Relaxed surfaces of CuRh2S2Se2 (F-43m)

Miller indices refer to the conventional cell with roughly a = 10.0 Å. A slab's termination, or an adsorbate's site, needn't be the most stable one. Unless it was free, the lattice is the bulk crystal's, which may come from another functional.

A (100) slab (4 Cu, 8 Rh, 8 S and 8 Se atoms), relaxed in RPBE with the first 20 atoms held:
28
Lattice="7.2349 0 0 0 7.2349 0 0 0 23.3978" pbc="T T F"
Se 1.626 3.617 5.822
Se 5.609 3.617 5.822
S 1.596 0 6.102
S 5.639 0 6.102
Rh 0 1.772 6.247
Rh 0 5.463 6.247
Cu 3.617 3.617 7.191
Rh 1.743 0 8.536
Rh 5.492 0 8.536
S 0 1.655 8.475
S 0 5.58 8.475
Se 3.617 1.66 8.688
Se 3.617 5.575 8.688
Cu 0 3.617 9.862
Se 1.957 0 11.036
Se 5.277 0 11.036
Rh 3.617 1.875 11.188
S 1.962 3.617 11.25
S 5.273 3.617 11.25
Rh 3.617 5.36 11.188
Cu 0 0 12.481
Rh 1.783 3.617 13.517
Rh 5.452 3.617 13.517
S 3.617 2.069 13.661
S 3.617 5.166 13.661
Se 0 1.983 13.854
Se 0 5.252 13.854
Cu 3.617 0 14.171

A (100) slab with H added as an adsorbate (4 Cu, 1 H, 8 Rh, 8 S and 8 Se atoms), relaxed in RPBE with the first 15 atoms held:
29
Lattice="7.2349 0 0 0 7.2349 0 0 0 23.3978" pbc="T T F"
Cu 3.617 0 6.731
Se 0 1.976 7.068
Se 0 5.259 7.068
S 3.617 2.07 7.234
S 3.617 5.165 7.234
Rh 1.78 3.617 7.384
Rh 5.454 3.617 7.384
Cu 0 0 8.478
S 1.962 3.617 9.648
S 5.273 3.617 9.648
Rh 3.617 1.875 9.71
Rh 3.617 5.36 9.71
Se 1.957 0 9.862
Se 5.277 0 9.862
Cu 0 3.617 11.036
Se 3.6 1.653 12.201
Se 3.6 5.582 12.201
Rh 1.695 0 12.315
Rh 5.536 0 12.377
S 0.003 1.657 12.4
S 0.003 5.578 12.4
Cu 3.388 3.617 13.604
S 1.531 0 14.741
Rh 7.197 1.749 14.672
Rh 7.197 5.486 14.672
S 5.597 0 14.832
Se 5.499 3.617 14.856
Se 1.543 3.617 15.103
H 5.152 3.617 16.306

A (100) slab (4 Cu, 8 Rh, 8 S and 8 Se atoms), relaxed in RPBE with the first 15 atoms held:
28
Lattice="7.2349 0 0 0 7.2349 0 0 0 23.3978" pbc="T T F"
Cu 3.617 0 6.731
Se 0 1.976 7.068
Se 0 5.259 7.068
S 3.617 2.07 7.234
S 3.617 5.165 7.234
Rh 1.78 3.617 7.384
Rh 5.454 3.617 7.384
Cu 0 0 8.478
S 1.962 3.617 9.648
S 5.273 3.617 9.648
Rh 3.617 1.875 9.71
Rh 3.617 5.36 9.71
Se 1.957 0 9.862
Se 5.277 0 9.862
Cu 0 3.617 11.036
Se 3.618 1.65 12.215
Se 3.618 5.585 12.215
S 0.001 1.675 12.331
S 0.001 5.56 12.331
Rh 1.686 0 12.356
Rh 5.55 0 12.356
Cu 3.619 3.617 13.662
Rh 0.003 1.77 14.571
Rh 0.003 5.465 14.571
S 1.592 0 14.797
S 5.65 0 14.799
Se 1.614 3.617 14.99
Se 5.627 3.617 14.991
